Relaxed structures from a DFT study of the Σ25 (710)[001] symmetric tilt grain boundary in fcc Rh

They can include metastable forms and reference structures, such as a clean host or a free molecule. Learned potentials proposed many of the starting structures, and made any amorphous part.

One form of the boundary (Rh88), relaxed in r2SCAN:
88
Lattice="3.8006 0 0 0 13.4372 0 0 0 24.205" pbc="T T T"
Rh 0 5.625 0.204
Rh 1.9 3.724 0.457
Rh 0 1.869 0.728
Rh 1.9 0.02 0.974
Rh 0 11.605 1.209
Rh 1.9 9.742 1.465
Rh 0 7.844 1.709
Rh 1.9 5.908 2.013
Rh 0 3.982 2.346
Rh 1.9 2.119 2.662
Rh 0 0.299 2.92
Rh 1.9 11.917 3.132
Rh 0 10.017 3.322
Rh 1.9 8.09 3.544
Rh 0 6.193 3.827
Rh 1.9 4.266 4.173
Rh 0 2.368 4.638
Rh 1.9 0.591 4.986
Rh 1.9 10.286 5.142
Rh 0 12.164 5.071
Rh 0 8.31 5.341
Rh 1.9 6.397 5.691
Rh 0 4.601 5.857
Rh 1.9 2.754 6.812
Rh 0 0.811 7.029
Rh 1.9 8.568 7.014
Rh 0 10.367 7.02
Rh 1.9 12.271 7.021
Rh 0 4.492 8.16
Rh 1.9 6.351 8.316
Rh 0 8.276 8.677
Rh 1.9 10.27 8.896
Rh 1.9 0.598 9.03
Rh 0 12.156 8.969
Rh 0 2.336 9.457
Rh 1.9 4.23 9.855
Rh 0 6.152 10.175
Rh 1.9 8.056 10.471
Rh 0 9.987 10.706
Rh 1.9 11.888 10.91
Rh 0 0.26 11.134
Rh 1.9 2.083 11.382
Rh 0 3.952 11.687
Rh 1.9 5.876 12.002
Rh 0 7.812 12.306
Rh 1.9 9.713 12.56
Rh 0 11.568 12.83
Rh 1.9 13.417 13.077
Rh 0 1.833 13.312
Rh 1.9 3.696 13.567
Rh 0 5.593 13.811
Rh 1.9 7.529 14.115
Rh 0 9.455 14.448
Rh 1.9 11.318 14.765
Rh 0 13.138 15.022
Rh 1.9 1.521 15.235
Rh 0 3.42 15.424
Rh 1.9 5.347 15.647
Rh 0 7.244 15.93
Rh 1.9 9.171 16.276
Rh 0 11.069 16.74
Rh 1.9 12.847 17.088
Rh 0 1.273 17.174
Rh 1.9 3.151 17.245
Rh 0 5.127 17.443
Rh 1.9 7.04 17.793
Rh 0 8.836 17.959
Rh 1.9 10.683 18.915
Rh 1.9 1.166 19.124
Rh 0 3.071 19.123
Rh 1.9 4.869 19.117
Rh 0 12.626 19.132
Rh 0 8.945 20.262
Rh 1.9 7.086 20.418
Rh 0 5.161 20.779
Rh 1.9 3.167 20.998
Rh 0 1.281 21.071
Rh 1.9 12.839 21.132
Rh 0 11.101 21.56
Rh 1.9 9.207 21.957
Rh 0 7.285 22.278
Rh 1.9 5.382 22.574
Rh 0 3.45 22.808
Rh 1.9 1.55 23.013
Rh 0 13.178 23.237
Rh 1.9 11.355 23.485
Rh 0 9.485 23.789
Rh 1.9 7.561 24.104

One form of the boundary (Rh178), relaxed in r2SCAN:
178
Lattice="7.6012 0 0 0 13.4372 0 0 0 24.4849" pbc="T T T"
Rh 2.851 8.771 0.064
Rh 6.651 8.767 0.054
Rh 0.969 6.87 0.296
Rh 4.732 6.872 0.309
Rh 2.853 4.95 0.583
Rh 6.648 4.946 0.58
Rh 0.951 3.047 0.863
Rh 4.75 3.042 0.864
Rh 2.848 1.172 1.17
Rh 6.654 1.186 1.182
Rh 0.945 12.789 1.451
Rh 4.756 12.787 1.455
Rh 6.653 10.939 1.7
Rh 2.849 10.974 1.671
Rh 0.939 9.03 1.922
Rh 4.763 9.032 1.925
Rh 6.652 7.123 2.137
Rh 2.851 7.129 2.191
Rh 0.947 5.246 2.408
Rh 4.754 5.247 2.414
Rh 2.851 3.31 2.696
Rh 6.651 3.313 2.712
Rh 0.95 1.409 3.128
Rh 4.751 1.409 3.128
Rh 2.851 13.101 3.491
Rh 6.651 13.086 3.5
Rh 0.945 11.22 3.588
Rh 4.756 11.219 3.586
Rh 2.85 9.37 3.657
Rh 6.652 9.278 3.76
Rh 0.827 7.31 4.068
Rh 4.874 7.31 4.066
Rh 2.849 5.409 4.24
Rh 6.652 5.448 4.259
Rh 0.955 3.59 4.372
Rh 4.746 3.589 4.372
Rh 2.85 1.777 5.511
Rh 6.652 1.804 5.511
Rh 2.852 7.664 5.511
Rh 0.971 9.458 5.511
Rh 4.732 9.453 5.511
Rh 2.853 11.349 5.511
Rh 6.649 11.323 5.511
Rh 0.952 13.283 5.511
Rh 4.75 13.288 5.511
Rh 0.955 3.59 6.649
Rh 4.746 3.589 6.649
Rh 2.849 5.409 6.781
Rh 6.652 5.448 6.762
Rh 0.827 7.31 6.954
Rh 4.874 7.31 6.955
Rh 6.652 9.278 7.261
Rh 2.85 9.37 7.365
Rh 0.945 11.22 7.433
Rh 4.756 11.219 7.436
Rh 2.851 13.101 7.531
Rh 6.651 13.086 7.521
Rh 0.95 1.409 7.894
Rh 4.751 1.409 7.894
Rh 2.851 3.31 8.325
Rh 6.651 3.313 8.31
Rh 0.947 5.246 8.613
Rh 4.754 5.247 8.607
Rh 2.851 7.129 8.83
Rh 6.652 7.123 8.884
Rh 0.939 9.03 9.1
Rh 4.763 9.032 9.097
Rh 6.653 10.939 9.322
Rh 2.849 10.974 9.35
Rh 0.945 12.789 9.57
Rh 4.756 12.787 9.567
Rh 6.654 1.186 9.839
Rh 2.848 1.172 9.852
Rh 0.951 3.047 10.159
Rh 4.75 3.042 10.157
Rh 2.853 4.95 10.438
Rh 6.648 4.946 10.441
Rh 0.969 6.87 10.725
Rh 4.732 6.872 10.713
Rh 2.851 8.771 10.957
Rh 6.651 8.767 10.967
Rh 0.952 10.642 11.218
Rh 4.749 10.644 11.218
Rh 2.847 12.515 11.515
Rh 6.654 12.5 11.486
Rh 4.754 0.922 11.749
Rh 0.947 0.937 11.778
Rh 2.852 2.793 12.046
Rh 6.65 2.795 12.045
Rh 0.951 4.67 12.297
Rh 4.75 4.666 12.307
Rh 6.632 6.567 12.538
Rh 2.869 6.565 12.551
Rh 0.953 8.491 12.823
Rh 4.748 8.487 12.826
Rh 2.851 10.395 13.107
Rh 6.651 10.391 13.105
Rh 0.947 12.252 13.425
Rh 4.753 12.265 13.412
Rh 6.656 0.648 13.694
Rh 2.845 0.651 13.697
Rh 0.949 2.498 13.942
Rh 4.752 2.463 13.914
Rh 2.839 4.406 14.167
Rh 6.663 4.407 14.164
Rh 0.95 6.315 14.38
Rh 4.75 6.309 14.434
Rh 2.848 8.191 14.657
Rh 6.654 8.191 14.651
Rh 4.75 10.127 14.939
Rh 0.95 10.124 14.954
Rh 2.85 12.028 15.37
Rh 6.651 12.029 15.37
Rh 4.751 0.336 15.733
Rh 0.95 0.351 15.743
Rh 2.845 2.219 15.828
Rh 6.656 2.218 15.83
Rh 4.751 4.067 15.899
Rh 0.95 4.159 16.003
Rh 2.727 6.128 16.309
Rh 6.774 6.127 16.31
Rh 0.949 7.989 16.502
Rh 4.752 8.028 16.483
Rh 2.855 9.848 16.615
Rh 6.646 9.847 16.615
Rh 2.851 0.149 17.753
Rh 6.649 0.154 17.753
Rh 0.952 2.114 17.753
Rh 4.748 2.089 17.753
Rh 2.869 3.985 17.753
Rh 6.631 3.98 17.753
Rh 4.749 5.773 17.753
Rh 0.949 11.633 17.753
Rh 4.751 11.661 17.753
Rh 2.855 9.848 18.892
Rh 6.646 9.847 18.892
Rh 0.949 7.989 19.005
Rh 4.752 8.028 19.024
Rh 2.727 6.128 19.198
Rh 6.774 6.127 19.196
Rh 0.95 4.159 19.504
Rh 4.751 4.067 19.607
Rh 2.845 2.219 19.678
Rh 6.656 2.218 19.676
Rh 4.751 0.336 19.773
Rh 0.95 0.351 19.764
Rh 2.85 12.028 20.136
Rh 6.651 12.029 20.136
Rh 0.95 10.124 20.552
Rh 4.75 10.127 20.568
Rh 2.848 8.191 20.85
Rh 6.654 8.191 20.856
Rh 0.95 6.315 21.127
Rh 4.75 6.309 21.073
Rh 2.839 4.406 21.339
Rh 6.663 4.407 21.342
Rh 0.949 2.498 21.564
Rh 4.752 2.463 21.593
Rh 6.656 0.648 21.813
Rh 2.845 0.651 21.809
Rh 0.947 12.252 22.082
Rh 4.753 12.265 22.094
Rh 2.851 10.395 22.4
Rh 6.651 10.391 22.401
Rh 0.953 8.491 22.684
Rh 4.748 8.487 22.681
Rh 2.869 6.565 22.955
Rh 6.632 6.567 22.968
Rh 0.951 4.67 23.21
Rh 4.75 4.666 23.2
Rh 2.852 2.793 23.46
Rh 6.65 2.795 23.461
Rh 0.947 0.937 23.728
Rh 4.754 0.922 23.757
Rh 2.847 12.515 23.992
Rh 6.654 12.5 24.021
Rh 0.952 10.642 24.288
Rh 4.749 10.644 24.289

One form of the boundary (Rh178), relaxed in r2SCAN:
178
Lattice="7.6012 0 0 3.8006 13.4372 0 0 0 24.4176" pbc="T T T"
Rh 7.601 12.342 0.136
Rh 3.801 12.351 0.1
Rh 5.7 10.435 0.385
Rh 9.502 10.435 0.385
Rh 3.801 8.572 0.708
Rh 7.601 8.589 0.669
Rh 5.703 6.736 0.924
Rh 9.5 6.736 0.924
Rh 7.601 4.895 1.126
Rh 3.801 4.885 1.157
Rh 1.899 3.027 1.402
Rh 5.702 3.027 1.402
Rh 3.801 1.125 1.625
Rh 7.601 1.131 1.656
Rh 5.679 12.629 1.931
Rh 9.524 12.629 1.931
Rh 3.801 10.709 2.274
Rh 7.601 10.707 2.263
Rh 5.703 8.831 2.597
Rh 9.499 8.831 2.597
Rh 3.801 6.997 2.866
Rh 7.601 7.009 2.866
Rh 1.899 5.194 3.102
Rh 5.702 5.194 3.102
Rh 3.801 3.305 3.27
Rh 7.601 3.338 3.251
Rh 1.914 1.379 3.472
Rh 5.687 1.379 3.472
Rh 7.601 12.915 3.715
Rh 3.801 12.909 3.765
Rh 5.712 10.974 4.091
Rh 9.491 10.974 4.091
Rh 3.801 9.06 4.548
Rh 7.601 9.081 4.57
Rh 5.702 7.303 4.944
Rh 9.5 7.303 4.944
Rh 3.801 5.433 5.046
Rh 7.601 5.453 5.049
Rh 1.905 3.561 5.126
Rh 5.696 3.561 5.126
Rh 7.601 1.7 5.201
Rh 3.801 1.618 5.296
Rh 5.798 13.111 5.598
Rh 9.404 13.111 5.598
Rh 3.801 11.263 5.771
Rh 7.601 11.315 5.805
Rh 5.694 9.491 6.626
Rh 9.508 9.491 6.626
Rh 1.875 1.806 7.025
Rh 5.726 1.806 7.025
Rh 3.801 3.647 7.017
Rh 7.601 3.685 7.01
Rh 1.905 5.574 7.013
Rh 5.697 5.574 7.013
Rh 3.801 7.532 7.032
Rh 7.601 7.543 7.023
Rh 7.601 0.025 7.099
Rh 3.801 11.043 8.138
Rh 7.601 11.06 8.146
Rh 5.925 12.992 8.318
Rh 9.278 12.992 8.318
Rh 3.801 1.582 8.706
Rh 7.601 1.785 8.843
Rh 1.91 3.57 8.907
Rh 5.691 3.57 8.907
Rh 3.801 5.444 8.983
Rh 7.601 5.466 8.977
Rh 5.7 7.34 9.017
Rh 9.502 7.34 9.017
Rh 7.601 9.017 9.55
Rh 3.801 9.024 9.556
Rh 5.705 10.918 9.89
Rh 9.498 10.918 9.89
Rh 3.801 12.855 10.116
Rh 7.601 12.859 10.273
Rh 1.91 1.329 10.498
Rh 5.691 1.329 10.498
Rh 3.801 3.281 10.74
Rh 7.601 3.35 10.791
Rh 1.906 5.179 10.941
Rh 5.696 5.179 10.941
Rh 3.801 6.955 11.195
Rh 7.601 6.956 11.198
Rh 5.703 8.788 11.435
Rh 9.499 8.788 11.435
Rh 3.801 10.676 11.723
Rh 7.601 10.667 11.737
Rh 5.668 12.588 12.026
Rh 9.534 12.588 12.026
Rh 3.801 1.095 12.345
Rh 7.601 1.086 12.309
Rh 1.899 3.002 12.594
Rh 5.702 3.002 12.594
Rh 3.801 4.849 12.878
Rh 7.601 4.865 12.917
Rh 1.902 6.701 13.133
Rh 5.699 6.701 13.133
Rh 3.801 8.543 13.334
Rh 7.601 8.552 13.366
Rh 5.7 10.41 13.61
Rh 9.502 10.41 13.61
Rh 7.601 12.312 13.834
Rh 3.801 12.306 13.865
Rh 1.878 0.808 14.14
Rh 5.723 0.808 14.14
Rh 3.801 2.73 14.471
Rh 7.601 2.728 14.482
Rh 1.903 4.606 14.806
Rh 5.699 4.606 14.806
Rh 3.801 6.428 15.075
Rh 7.601 6.441 15.075
Rh 5.7 8.243 15.311
Rh 9.503 8.243 15.311
Rh 3.801 10.1 15.46
Rh 7.601 10.132 15.479
Rh 5.715 12.058 15.68
Rh 9.488 12.058 15.68
Rh 3.801 0.523 15.924
Rh 7.601 0.529 15.974
Rh 1.911 2.463 16.3
Rh 5.69 2.463 16.3
Rh 3.801 4.356 16.778
Rh 7.601 4.377 16.757
Rh 1.901 6.134 17.153
Rh 5.7 6.134 17.153
Rh 3.801 7.985 17.258
Rh 7.601 8.004 17.255
Rh 5.706 9.877 17.335
Rh 9.496 9.877 17.335
Rh 3.801 11.737 17.41
Rh 7.601 11.819 17.505
Rh 1.998 0.326 17.807
Rh 5.604 0.326 17.807
Rh 3.801 2.122 18.014
Rh 7.601 2.174 17.98
Rh 1.894 3.946 18.834
Rh 5.708 3.946 18.834
Rh 3.801 5.895 19.231
Rh 7.601 5.905 19.241
Rh 5.705 7.863 19.222
Rh 9.497 7.863 19.222
Rh 3.801 9.752 19.219
Rh 7.601 9.79 19.226
Rh 5.676 11.631 19.234
Rh 9.527 11.631 19.234
Rh 3.801 13.412 19.308
Rh 7.601 2.394 20.347
Rh 3.801 2.377 20.355
Rh 2.124 0.446 20.527
Rh 5.477 0.446 20.527
Rh 7.601 11.855 20.915
Rh 5.711 9.867 21.115
Rh 9.492 9.867 21.115
Rh 3.801 11.652 21.052
Rh 1.9 6.097 21.226
Rh 5.701 6.097 21.226
Rh 3.801 7.971 21.186
Rh 7.601 7.993 21.192
Rh 3.801 4.42 21.759
Rh 7.601 4.414 21.765
Rh 1.904 2.519 22.099
Rh 5.697 2.519 22.099
Rh 7.601 0.582 22.325
Rh 3.801 0.578 22.482
Rh 5.711 12.109 22.707
Rh 9.491 12.109 22.707
Rh 7.601 10.156 22.949
Rh 3.801 10.087 23
Rh 5.706 8.259 23.15
Rh 9.496 8.259 23.15
Rh 3.801 6.481 23.407
Rh 7.601 6.482 23.404
Rh 1.903 4.65 23.644
Rh 5.699 4.65 23.644
Rh 3.801 2.77 23.946
Rh 7.601 2.761 23.932
Rh 1.868 0.849 24.234
Rh 5.734 0.849 24.234

One form of the boundary (Rh86), relaxed in r2SCAN:
86
Lattice="3.8006 0 0 0 13.4372 0 0 0 23.7442" pbc="T T T"
Rh 0 10.442 0.141
Rh 1.9 8.592 0.412
Rh 0 6.719 0.671
Rh 1.9 4.845 0.931
Rh 0 2.995 1.202
Rh 1.9 1.109 1.457
Rh 0 12.62 1.717
Rh 1.9 10.706 2.019
Rh 0 8.842 2.341
Rh 1.9 7.003 2.571
Rh 0 5.147 2.834
Rh 1.9 3.244 3.079
Rh 0 1.36 3.34
Rh 1.9 12.937 3.559
Rh 0 10.989 3.847
Rh 1.9 9.062 4.28
Rh 0 7.302 4.596
Rh 1.9 5.43 4.695
Rh 0 3.476 4.896
Rh 1.9 1.541 5.262
Rh 0 13.144 5.384
Rh 1.9 11.264 5.48
Rh 1.9 3.717 6.607
Rh 0 5.543 6.607
Rh 1.9 7.478 6.607
Rh 0 9.425 6.607
Rh 1.9 11.264 7.735
Rh 0 13.144 7.831
Rh 1.9 1.541 7.953
Rh 0 3.476 8.319
Rh 1.9 5.43 8.52
Rh 0 7.302 8.619
Rh 1.9 9.062 8.934
Rh 0 10.989 9.368
Rh 1.9 12.937 9.656
Rh 0 1.36 9.874
Rh 1.9 3.244 10.136
Rh 0 5.147 10.381
Rh 1.9 7.003 10.644
Rh 0 8.842 10.874
Rh 1.9 10.706 11.196
Rh 0 12.62 11.498
Rh 1.9 1.109 11.758
Rh 0 2.995 12.013
Rh 1.9 4.845 12.284
Rh 0 6.719 12.543
Rh 1.9 8.592 12.803
Rh 0 10.442 13.074
Rh 1.9 12.328 13.329
Rh 0 0.817 13.589
Rh 1.9 2.731 13.891
Rh 0 4.596 14.213
Rh 1.9 6.434 14.443
Rh 0 8.291 14.706
Rh 1.9 10.193 14.951
Rh 0 12.077 15.212
Rh 1.9 0.5 15.431
Rh 0 2.449 15.719
Rh 1.9 4.375 16.153
Rh 0 6.135 16.468
Rh 1.9 8.008 16.567
Rh 0 9.961 16.768
Rh 1.9 11.896 17.134
Rh 0 0.293 17.256
Rh 1.9 2.173 17.352
Rh 0 4.012 18.479
Rh 1.9 5.959 18.479
Rh 0 7.894 18.479
Rh 1.9 9.72 18.479
Rh 1.9 2.173 19.607
Rh 0 0.293 19.703
Rh 1.9 11.896 19.825
Rh 0 9.961 20.191
Rh 1.9 8.008 20.392
Rh 0 6.135 20.491
Rh 1.9 4.375 20.806
Rh 0 2.449 21.24
Rh 1.9 0.5 21.528
Rh 0 12.077 21.746
Rh 1.9 10.193 22.008
Rh 0 8.291 22.253
Rh 1.9 6.434 22.516
Rh 0 4.596 22.746
Rh 1.9 2.731 23.068
Rh 0 0.817 23.37
Rh 1.9 12.328 23.63

One form of the boundary (Rh88), relaxed in r2SCAN:
88
Lattice="3.8006 0 0 0 13.4372 0 0 0 24.1897" pbc="T T T"
Rh 2.85 11.635 0.165
Rh 0.95 9.752 0.507
Rh 2.85 7.926 0.788
Rh 0.95 6.118 1.01
Rh 2.85 4.276 1.152
Rh 0.95 2.357 1.328
Rh 2.85 0.421 1.582
Rh 0.95 11.887 1.983
Rh 2.85 9.994 2.478
Rh 0.95 8.226 2.865
Rh 2.85 6.376 3
Rh 2.85 2.632 3.117
Rh 0.95 4.512 3.067
Rh 0.95 0.648 3.339
Rh 2.85 12.216 3.704
Rh 0.95 10.432 4.453
Rh 2.85 0.951 4.974
Rh 0.95 2.716 4.979
Rh 2.85 4.596 4.977
Rh 0.95 6.529 4.985
Rh 2.85 8.494 5.046
Rh 2.85 12.054 6.159
Rh 0.95 0.573 6.575
Rh 2.85 2.61 6.834
Rh 0.95 4.493 6.895
Rh 2.85 6.378 6.954
Rh 0.95 8.255 7.044
Rh 2.85 9.978 7.548
Rh 0.95 11.864 7.946
Rh 2.85 0.371 8.325
Rh 0.95 2.32 8.601
Rh 2.85 4.254 8.801
Rh 0.95 6.091 8.953
Rh 2.85 7.882 9.179
Rh 0.95 9.711 9.429
Rh 2.85 11.611 9.768
Rh 0.95 0.121 10.123
Rh 2.85 2.057 10.412
Rh 0.95 3.95 10.68
Rh 2.85 5.788 10.945
Rh 0.95 7.608 11.123
Rh 2.85 9.464 11.343
Rh 0.95 11.346 11.606
Rh 2.85 13.294 11.905
Rh 0.95 1.803 12.26
Rh 2.85 3.686 12.602
Rh 0.95 5.512 12.883
Rh 2.85 7.319 13.105
Rh 0.95 9.161 13.246
Rh 2.85 11.08 13.423
Rh 0.95 13.016 13.677
Rh 2.85 1.55 14.078
Rh 0.95 3.443 14.573
Rh 2.85 5.211 14.96
Rh 0.95 7.061 15.095
Rh 2.85 8.925 15.162
Rh 0.95 10.805 15.212
Rh 2.85 12.789 15.434
Rh 0.95 1.222 15.799
Rh 2.85 3.005 16.548
Rh 0.95 4.943 17.14
Rh 2.85 6.908 17.079
Rh 0.95 8.842 17.072
Rh 2.85 10.722 17.073
Rh 0.95 12.486 17.068
Rh 0.95 1.383 18.254
Rh 2.85 12.864 18.67
Rh 0.95 10.827 18.929
Rh 0.95 7.059 19.049
Rh 2.85 8.944 18.99
Rh 2.85 5.182 19.139
Rh 0.95 3.459 19.643
Rh 2.85 1.573 20.04
Rh 0.95 13.067 20.42
Rh 2.85 11.118 20.696
Rh 0.95 9.184 20.896
Rh 2.85 7.346 21.047
Rh 0.95 5.555 21.274
Rh 2.85 3.726 21.524
Rh 0.95 1.826 21.862
Rh 2.85 13.316 22.218
Rh 0.95 11.38 22.507
Rh 2.85 9.487 22.775
Rh 0.95 7.65 23.04
Rh 2.85 5.829 23.218
Rh 0.95 3.973 23.438
Rh 2.85 2.091 23.701
Rh 0.95 0.143 23.999

The cleaved cell (Rh88, net moment 1.8 μB), relaxed in r2SCAN:
88
Lattice="3.8006 0 0 0 13.4372 0 0 0 37.205" pbc="T T F"
Rh 0 4.599 6.914
Rh 1.9 6.431 7.157
Rh 0 8.293 7.413
Rh 1.9 10.194 7.665
Rh 0 12.061 7.929
Rh 1.9 0.495 8.184
Rh 0 2.385 8.392
Rh 1.9 4.232 8.618
Rh 0 6.167 8.948
Rh 1.9 8.071 9.217
Rh 0 9.935 9.467
Rh 1.9 11.816 9.735
Rh 0 0.257 9.994
Rh 1.9 2.124 10.248
Rh 0 3.998 10.496
Rh 1.9 5.898 10.789
Rh 0 7.794 11.075
Rh 1.9 9.687 11.36
Rh 0 11.541 11.654
Rh 1.9 13.397 11.902
Rh 0 1.833 12.148
Rh 1.9 3.705 12.39
Rh 0 5.588 12.618
Rh 1.9 7.516 12.922
Rh 0 9.445 13.259
Rh 1.9 11.309 13.589
Rh 0 13.128 13.855
Rh 1.9 1.519 14.052
Rh 0 3.424 14.244
Rh 1.9 5.355 14.465
Rh 0 7.249 14.738
Rh 1.9 9.165 15.084
Rh 0 11.063 15.565
Rh 1.9 12.854 15.901
Rh 0 1.28 15.987
Rh 1.9 3.162 16.06
Rh 0 5.137 16.26
Rh 1.9 7.042 16.605
Rh 0 8.83 16.781
Rh 1.9 10.684 17.682
Rh 1.9 1.166 17.939
Rh 0 3.075 17.938
Rh 1.9 4.878 17.933
Rh 0 12.627 17.942
Rh 0 8.954 19.084
Rh 1.9 7.094 19.237
Rh 0 5.173 19.598
Rh 1.9 3.178 19.813
Rh 0 1.29 19.887
Rh 1.9 12.842 19.956
Rh 0 11.094 20.396
Rh 1.9 9.207 20.792
Rh 0 7.299 21.104
Rh 1.9 5.403 21.393
Rh 0 3.474 21.619
Rh 1.9 1.56 21.819
Rh 0 13.173 22.037
Rh 1.9 11.343 22.31
Rh 0 9.466 22.637
Rh 1.9 7.555 22.947
Rh 0 5.647 23.237
Rh 1.9 3.752 23.473
Rh 0 1.881 23.71
Rh 1.9 0.009 23.954
Rh 0 11.574 24.22
Rh 1.9 9.696 24.521
Rh 0 7.815 24.802
Rh 1.9 5.927 25.091
Rh 0 4.03 25.367
Rh 1.9 2.15 25.606
Rh 0 0.281 25.858
Rh 1.9 11.845 26.129
Rh 0 9.976 26.394
Rh 1.9 8.092 26.685
Rh 0 6.209 26.969
Rh 1.9 4.329 27.25
Rh 0 2.432 27.501
Rh 1.9 0.545 27.759
Rh 0 12.125 27.999
Rh 1.9 10.234 28.257
Rh 0 8.312 28.575
Rh 1.9 6.473 28.812
Rh 0 4.57 29.035
Rh 1.9 2.683 29.298
Rh 0 0.807 29.566
Rh 1.9 12.347 29.812
Rh 0 10.49 30.057
Rh 1.9 8.667 30.291

The cleaved cell (Rh88, net moment 2.4 μB), relaxed in r2SCAN:
88
Lattice="3.8006 0 0 0 13.4372 0 0 0 37.205" pbc="T T F"
Rh 1.9 8.627 6.788
Rh 0 10.462 7.037
Rh 1.9 12.3 7.284
Rh 0 0.705 7.528
Rh 0 4.588 8.063
Rh 1.9 6.433 8.285
Rh 0 8.261 8.497
Rh 1.9 10.177 8.832
Rh 0 12.085 9.097
Rh 1.9 0.551 9.293
Rh 0 2.398 9.531
Rh 1.9 4.247 9.791
Rh 0 6.173 10.118
Rh 1.9 8.064 10.411
Rh 0 9.933 10.675
Rh 1.9 11.807 10.943
Rh 0 0.247 11.193
Rh 1.9 2.108 11.438
Rh 0 3.991 11.67
Rh 1.9 5.888 11.969
Rh 0 7.776 12.273
Rh 1.9 9.679 12.552
Rh 0 11.545 12.85
Rh 1.9 13.406 13.114
Rh 0 1.843 13.333
Rh 1.9 3.712 13.575
Rh 0 5.595 13.812
Rh 1.9 7.517 14.104
Rh 0 9.446 14.44
Rh 1.9 11.312 14.77
Rh 0 13.134 15.041
Rh 1.9 1.527 15.246
Rh 0 3.432 15.431
Rh 1.9 5.357 15.655
Rh 0 7.25 15.927
Rh 1.9 9.166 16.265
Rh 0 11.066 16.739
Rh 1.9 12.851 17.095
Rh 0 1.279 17.185
Rh 1.9 3.157 17.253
Rh 0 5.131 17.448
Rh 1.9 7.042 17.793
Rh 0 8.834 17.96
Rh 1.9 10.678 18.882
Rh 1.9 1.166 19.133
Rh 0 3.078 19.132
Rh 1.9 4.88 19.124
Rh 0 12.629 19.155
Rh 0 8.961 20.264
Rh 1.9 7.101 20.424
Rh 0 5.181 20.785
Rh 1.9 3.182 21.005
Rh 0 1.295 21.086
Rh 1.9 12.85 21.155
Rh 0 11.102 21.574
Rh 1.9 9.212 21.97
Rh 0 7.299 22.29
Rh 1.9 5.403 22.582
Rh 0 3.471 22.81
Rh 1.9 1.556 23.017
Rh 0 13.173 23.227
Rh 1.9 11.347 23.498
Rh 0 9.471 23.817
Rh 1.9 7.568 24.116
Rh 0 5.644 24.424
Rh 1.9 3.742 24.662
Rh 0 1.875 24.904
Rh 1.9 0.008 25.178
Rh 0 11.58 25.421
Rh 1.9 9.71 25.706
Rh 0 7.833 25.987
Rh 1.9 5.937 26.261
Rh 0 4.043 26.542
Rh 1.9 2.165 26.808
Rh 0 0.296 27.066
Rh 1.9 11.863 27.346
Rh 0 9.983 27.599
Rh 1.9 8.092 27.871
Rh 0 6.221 28.118
Rh 1.9 4.32 28.386
Rh 0 2.39 28.705
Rh 1.9 0.55 28.928
Rh 0 12.103 29.143
Rh 1.9 10.229 29.401
Rh 0 8.352 29.665
Rh 1.9 6.448 29.923
Rh 0 4.578 30.175
Rh 1.9 2.746 30.417
